Relaxed structures: P6/mmm ThNi2(0001) on Fm-3m CaO(100)

5 cells of ThNi2(0001) on 6 of CaO(100), with [1-100] along [011]; the film is strained by +0.0% and −3.8% in the plane and +2.4% along its normal. The learned potential PET-MAD placed the film on the substrate, for up to three pairs of terminations. DFT then relaxed up to 6 Å on each side of the interface, with the rest of the substrate held and the rest of the film rigid, and the same atoms of each slab alone.

The interface (48 Ca, 40 Ni, 48 O and 20 Th atoms), relaxed in r2SCAN+rVV10:
156
Lattice="-6.7783 0 0 -3.3892 -10.1675 0 0 0 46.08" pbc="T T F"
Ca -8.472 -8.476 6.953
Ca -5.083 -8.476 6.953
O -6.779 -6.781 6.984
O -3.39 -6.781 6.984
Ca -8.472 -5.087 6.953
Ca -5.083 -5.087 6.953
O -6.779 -3.392 6.984
O -3.39 -3.392 6.984
Ca -5.083 -1.698 6.953
Ca -1.694 -1.698 6.953
O -3.39 -0.003 6.984
O -0.001 -0.003 6.984
O -8.474 -8.473 9.329
O -5.085 -8.473 9.329
Ca -6.778 -6.779 9.319
Ca -3.389 -6.779 9.319
O -5.085 -5.084 9.329
O -1.695 -5.084 9.329
Ca -6.778 -3.39 9.319
Ca -3.389 -3.39 9.319
O -5.085 -1.695 9.329
O -1.695 -1.695 9.329
Ca -6.778 -0.001 9.319
Ca -3.389 -0.001 9.319
Ca -8.473 -8.473 11.711
Ca -5.084 -8.473 11.711
O -6.778 -6.778 11.711
O -3.389 -6.778 11.711
Ca -5.084 -5.084 11.711
Ca -1.695 -5.084 11.711
O -6.778 -3.389 11.711
O -3.389 -3.389 11.711
Ca -5.084 -1.695 11.711
Ca -1.695 -1.695 11.711
O -3.389 0 11.711
O 0 0 11.711
O -8.473 -8.473 14.108
O -5.084 -8.473 14.108
Ca -6.778 -6.778 14.108
Ca -3.389 -6.778 14.108
O -5.084 -5.084 14.108
O -1.695 -5.084 14.108
Ca -6.778 -3.389 14.108
Ca -3.389 -3.389 14.108
O -5.084 -1.695 14.108
O -1.695 -1.695 14.108
Ca -3.389 0 14.108
Ca 0 0 14.108
Ca -8.473 -8.473 16.504
Ca -5.084 -8.473 16.504
O -6.778 -6.778 16.504
O -3.389 -6.778 16.504
Ca -5.084 -5.084 16.504
Ca -1.695 -5.084 16.504
O -6.778 -3.389 16.504
O -3.389 -3.389 16.504
Ca -5.084 -1.695 16.504
Ca -1.695 -1.695 16.504
O -3.389 0 16.504
O 0 0 16.504
O -8.473 -8.473 18.901
O -5.084 -8.473 18.901
Ca -6.778 -6.778 18.901
Ca -3.389 -6.778 18.901
O -5.084 -5.084 18.901
O -1.695 -5.084 18.901
Ca -6.778 -3.389 18.901
Ca -3.389 -3.389 18.901
O -5.084 -1.695 18.901
O -1.695 -1.695 18.901
Ca -3.389 0 18.901
Ca 0 0 18.901
O -3.414 -10.162 21.302
Ca -8.486 -8.479 21.269
Ca -5.08 -8.479 21.295
O -6.783 -6.788 21.279
O -3.394 -6.768 21.278
Ca -8.469 -5.077 21.295
Ca -5.097 -5.078 21.27
O -6.803 -3.395 21.303
O -3.373 -3.39 21.317
Ca -5.1 -1.695 21.297
Ca -1.688 -1.695 21.311
O -3.372 0.001 21.316
O -8.492 -8.467 23.547
Ca -6.799 -6.847 23.636
Ca -3.408 -6.711 23.635
O -5.104 -5.092 23.551
O -5.113 -1.694 23.575
Ca -10.124 -10.113 23.74
Ca -6.735 -3.442 23.742
Ca -3.454 -3.389 23.706
O -1.695 -1.693 23.712
Ca -3.454 -0.001 23.705
O -5.06 -8.425 23.756
O -8.45 -5.13 23.758
Ni -1.513 -1.691 25.607
Ni -4.831 -8.005 25.776
Ni -8.218 -5.542 25.777
Ni -9.218 -7.775 26.109
Ni -5.819 -5.766 26.101
Ni -5.979 -1.689 26.176
Ni -8.203 -9.828 26.354
Ni -4.81 -3.709 26.355
Ni -5.907 -9.973 26.456
Ni -2.517 -3.571 26.463
Th -7.01 -7.667 27.813
Th -3.621 -5.873 27.813
Th -3.669 -9.821 27.91
Th -7.054 -3.724 27.912
Th -3.722 -1.684 28.015
Ni -8.207 -9.808 29.92
Ni -5.905 -9.792 29.908
Ni -9.297 -7.795 29.922
Ni -4.815 -7.765 29.898
Ni -8.204 -5.771 29.898
Ni -5.906 -5.751 29.925
Ni -2.518 -3.755 29.904
Ni -4.819 -3.724 29.922
Ni -5.945 -1.687 29.984
Ni -1.468 -1.687 29.962
Th -3.677 -9.819 31.797
Th -7.066 -7.786 31.797
Th -3.677 -5.752 31.797
Th -7.066 -3.719 31.797
Th -3.677 -1.685 31.797
Ni -8.215 -9.82 33.722
Ni -5.919 -9.819 33.722
Ni -9.308 -7.786 33.722
Ni -4.826 -7.787 33.722
Ni -8.215 -5.753 33.722
Ni -5.919 -5.752 33.722
Ni -4.826 -3.72 33.722
Ni -2.529 -3.719 33.722
Ni -5.919 -1.685 33.722
Ni -1.437 -1.686 33.722
Th -3.682 -9.819 35.575
Th -7.071 -7.786 35.575
Th -3.682 -5.752 35.575
Th -7.071 -3.719 35.575
Th -3.682 -1.685 35.575
Ni -8.208 -9.818 37.626
Ni -5.909 -9.817 37.619
Ni -9.298 -7.783 37.619
Ni -4.819 -7.784 37.626
Ni -8.208 -5.75 37.626
Ni -5.909 -5.75 37.619
Ni -4.819 -3.717 37.626
Ni -2.519 -3.716 37.619
Ni -5.909 -1.683 37.619
Ni -1.429 -1.683 37.626
Th -3.671 -9.816 39.22
Th -7.06 -7.782 39.22
Th -3.671 -5.749 39.22
Th -7.06 -3.715 39.22
Th -3.671 -1.682 39.22

The strained slab of P6/mmm ThNi2(0001) alone (40 Ni and 20 Th atoms), relaxed in r2SCAN+rVV10:
60
Lattice="-6.7783 0 0 -3.3892 -10.1675 0 0 0 26.88" pbc="T T F"
Ni -4.739 -8.738 6.818
Ni -2.88 -7.013 6.824
Ni -6.763 -10.124 6.913
Ni -8.995 -9.28 6.853
Ni -5.347 -6.394 6.915
Ni -7.632 -5.565 6.962
Ni -5.055 -3.947 7.003
Ni -2.555 -3.777 7.047
Ni -5.654 -1.537 7.009
Ni -1.391 -1.396 7.035
Th -7.112 -7.828 8.479
Th -7.065 -3.663 8.685
Th -3.684 -1.755 8.727
Th -3.717 -9.851 8.822
Th -3.669 -5.694 8.783
Ni -5.956 -9.781 10.749
Ni -8.217 -5.791 10.713
Ni -5.946 -5.755 10.748
Ni -8.237 -9.823 10.763
Ni -9.32 -7.797 10.764
Ni -4.856 -7.765 10.778
Ni -4.827 -3.727 10.779
Ni -2.51 -3.744 10.771
Ni -5.947 -1.702 10.788
Ni -1.483 -1.667 10.784
Th -3.697 -9.82 12.618
Th -7.087 -7.787 12.618
Th -3.697 -5.753 12.618
Th -7.087 -3.72 12.618
Th -3.697 -1.686 12.618
Ni -8.236 -9.821 14.543
Ni -5.939 -9.82 14.544
Ni -9.328 -7.787 14.544
Ni -4.846 -7.788 14.543
Ni -8.236 -5.754 14.543
Ni -5.939 -5.753 14.544
Ni -4.846 -3.721 14.543
Ni -2.55 -3.72 14.544
Ni -5.939 -1.686 14.544
Ni -1.457 -1.687 14.543
Th -3.702 -9.82 16.396
Th -7.091 -7.786 16.396
Th -3.702 -5.753 16.396
Th -7.091 -3.719 16.396
Th -3.702 -1.686 16.396
Ni -8.229 -9.818 18.447
Ni -5.929 -9.818 18.44
Ni -9.318 -7.784 18.44
Ni -4.839 -7.785 18.447
Ni -8.229 -5.751 18.447
Ni -5.929 -5.75 18.44
Ni -4.839 -3.718 18.447
Ni -2.54 -3.717 18.44
Ni -5.929 -1.683 18.44
Ni -1.45 -1.684 18.447
Th -3.691 -9.817 20.041
Th -7.08 -7.783 20.041
Th -3.691 -5.75 20.041
Th -7.08 -3.716 20.041
Th -3.691 -1.683 20.041

The interface (48 Ca, 40 Ni, 48 O and 20 Th atoms), relaxed in r2SCAN+rVV10:
156
Lattice="-6.7783 0 0 -3.3892 -10.1675 0 0 0 46.08" pbc="T T F"
Ca -8.472 -8.476 6.654
Ca -5.083 -8.476 6.654
O -6.779 -6.781 6.685
O -3.39 -6.781 6.685
Ca -8.472 -5.087 6.654
Ca -5.083 -5.087 6.654
O -6.779 -3.392 6.685
O -3.39 -3.392 6.685
Ca -5.083 -1.698 6.654
Ca -1.694 -1.698 6.654
O -3.39 -0.003 6.685
O -0.001 -0.003 6.685
O -8.474 -8.473 9.03
O -5.085 -8.473 9.03
Ca -6.778 -6.779 9.02
Ca -3.389 -6.779 9.02
O -5.085 -5.084 9.03
O -1.695 -5.084 9.03
Ca -6.778 -3.39 9.02
Ca -3.389 -3.39 9.02
O -5.085 -1.695 9.03
O -1.695 -1.695 9.03
Ca -6.778 -0.001 9.02
Ca -3.389 -0.001 9.02
Ca -8.473 -8.473 11.412
Ca -5.084 -8.473 11.412
O -6.778 -6.778 11.412
O -3.389 -6.778 11.412
Ca -5.084 -5.084 11.412
Ca -1.695 -5.084 11.412
O -6.778 -3.389 11.412
O -3.389 -3.389 11.412
Ca -5.084 -1.695 11.412
Ca -1.695 -1.695 11.412
O -3.389 0 11.412
O 0 0 11.412
O -8.473 -8.473 13.808
O -5.084 -8.473 13.808
Ca -6.778 -6.778 13.808
Ca -3.389 -6.778 13.808
O -5.084 -5.084 13.808
O -1.695 -5.084 13.808
Ca -6.778 -3.389 13.808
Ca -3.389 -3.389 13.808
O -5.084 -1.695 13.808
O -1.695 -1.695 13.808
Ca -3.389 0 13.808
Ca 0 0 13.808
Ca -8.473 -8.473 16.205
Ca -5.084 -8.473 16.205
O -6.778 -6.778 16.205
O -3.389 -6.778 16.205
Ca -5.084 -5.084 16.205
Ca -1.695 -5.084 16.205
O -6.778 -3.389 16.205
O -3.389 -3.389 16.205
Ca -5.084 -1.695 16.205
Ca -1.695 -1.695 16.205
O -3.389 0 16.205
O 0 0 16.205
O -8.473 -8.473 18.601
O -5.084 -8.473 18.601
Ca -6.778 -6.778 18.601
Ca -3.389 -6.778 18.601
O -5.084 -5.084 18.601
O -1.695 -5.084 18.601
Ca -6.778 -3.389 18.601
Ca -3.389 -3.389 18.601
O -5.084 -1.695 18.601
O -1.695 -1.695 18.601
Ca -3.389 0 18.601
Ca 0 0 18.601
Ca -8.472 -8.482 20.995
Ca -5.083 -8.465 20.992
O -6.804 -6.779 20.996
O -3.362 -6.779 20.996
Ca -8.472 -5.083 20.98
Ca -5.083 -5.083 20.978
O -6.804 -3.388 20.995
O -3.363 -3.388 20.996
Ca -5.083 -1.702 20.993
Ca -1.694 -1.685 20.995
O -6.777 0.001 21.005
O -3.389 0 21.005
O -5.083 -8.409 23.326
O -5.084 -5.083 23.254
O -5.083 -1.758 23.33
Ca -6.773 -6.771 23.357
Ca -3.393 -6.771 23.356
Ca -6.773 -3.394 23.357
Ca -3.392 -3.395 23.356
O -1.693 -1.634 23.449
Ca -6.778 0 23.371
Ca -3.387 -0.001 23.372
O -8.472 -8.533 23.457
O -1.694 -5.083 23.519
Th -8.467 -8.959 26.288
Th -8.471 -5.08 26.272
Th -1.689 -1.203 26.292
Th -5.08 -7.285 26.38
Th -5.079 -2.873 26.378
Ni -6.224 -9.169 28.015
Ni -3.925 -9.17 28.002
Ni -7.303 -7.097 28.017
Ni -2.855 -7.093 28.025
Ni -6.202 -5.082 27.986
Ni -3.956 -5.078 27.985
Ni -7.302 -3.066 28.019
Ni -2.853 -3.066 28.028
Ni -6.224 -0.993 28.012
Ni -3.926 -0.99 28.007
Th -8.466 -9.13 30
Th -5.075 -7.131 30.015
Th -8.465 -5.081 29.991
Th -5.077 -3.03 30.015
Th -1.687 -1.03 30.001
Ni -6.223 -9.148 31.928
Ni -3.927 -9.147 31.928
Ni -7.316 -7.113 31.928
Ni -2.834 -7.114 31.928
Ni -6.224 -5.081 31.928
Ni -3.927 -5.08 31.928
Ni -7.316 -3.046 31.928
Ni -2.834 -3.047 31.928
Ni -6.223 -1.014 31.928
Ni -3.927 -1.013 31.928
Th -8.464 -9.147 33.852
Th -5.074 -7.113 33.852
Th -8.464 -5.08 33.852
Th -5.075 -3.046 33.852
Th -1.685 -1.013 33.852
Ni -6.224 -9.151 35.716
Ni -3.926 -9.15 35.714
Ni -7.315 -7.116 35.714
Ni -2.835 -7.117 35.716
Ni -6.224 -5.084 35.716
Ni -3.926 -5.083 35.714
Ni -2.835 -3.05 35.716
Ni -7.315 -3.049 35.714
Ni -6.224 -1.017 35.716
Ni -3.926 -1.016 35.714
Th -8.456 -9.144 37.721
Th -5.066 -7.111 37.721
Th -8.456 -5.077 37.721
Th -5.066 -3.044 37.721
Th -1.677 -1.01 37.721
Ni -6.218 -9.15 39.475
Ni -3.917 -9.15 39.474
Ni -7.306 -7.117 39.474
Ni -2.829 -7.117 39.475
Ni -6.218 -5.083 39.475
Ni -3.917 -5.083 39.474
Ni -7.306 -3.05 39.474
Ni -2.828 -3.049 39.475
Ni -6.218 -1.016 39.475
Ni -3.917 -1.016 39.474

The strained slab of P6/mmm ThNi2(0001) alone (40 Ni and 20 Th atoms), relaxed in r2SCAN+rVV10:
60
Lattice="-6.7783 0 0 -3.3892 -10.1675 0 0 0 26.88" pbc="T T F"
Th -8.462 -9.144 6.867
Th -5.073 -7.111 6.867
Th -8.462 -5.077 6.867
Th -5.073 -3.043 6.867
Th -1.684 -1.01 6.867
Ni -6.221 -9.144 8.474
Ni -3.926 -9.145 8.474
Ni -7.315 -7.111 8.474
Ni -2.832 -7.111 8.474
Ni -6.221 -5.077 8.474
Ni -3.926 -5.078 8.474
Ni -7.315 -3.044 8.474
Ni -2.832 -3.044 8.474
Ni -6.221 -1.01 8.474
Ni -3.926 -1.011 8.474
Th -8.465 -9.145 10.509
Th -5.076 -7.111 10.509
Th -8.465 -5.078 10.509
Th -5.076 -3.044 10.509
Th -1.687 -1.011 10.509
Ni -6.223 -9.146 12.417
Ni -3.926 -9.145 12.417
Ni -7.315 -7.111 12.417
Ni -2.834 -7.112 12.417
Ni -6.223 -5.079 12.417
Ni -3.926 -5.078 12.417
Ni -7.315 -3.044 12.417
Ni -2.834 -3.046 12.417
Ni -6.223 -1.012 12.417
Ni -3.926 -1.011 12.417
Th -8.463 -9.145 14.341
Th -5.074 -7.112 14.341
Th -8.463 -5.078 14.341
Th -5.074 -3.045 14.341
Th -1.685 -1.011 14.341
Ni -6.223 -9.149 16.205
Ni -3.925 -9.148 16.203
Ni -7.314 -7.114 16.203
Ni -2.834 -7.115 16.205
Ni -6.223 -5.082 16.205
Ni -3.925 -5.081 16.203
Ni -7.314 -3.047 16.203
Ni -2.834 -3.048 16.205
Ni -6.223 -1.015 16.205
Ni -3.925 -1.014 16.203
Th -8.455 -9.143 18.21
Th -5.066 -7.109 18.21
Th -8.455 -5.075 18.21
Th -5.066 -3.042 18.21
Th -1.677 -1.008 18.21
Ni -6.217 -9.148 19.964
Ni -3.916 -9.148 19.963
Ni -7.306 -7.115 19.963
Ni -2.828 -7.115 19.964
Ni -6.217 -5.081 19.964
Ni -3.916 -5.081 19.963
Ni -7.306 -3.048 19.963
Ni -2.828 -3.048 19.964
Ni -6.217 -1.014 19.964
Ni -3.916 -1.014 19.963
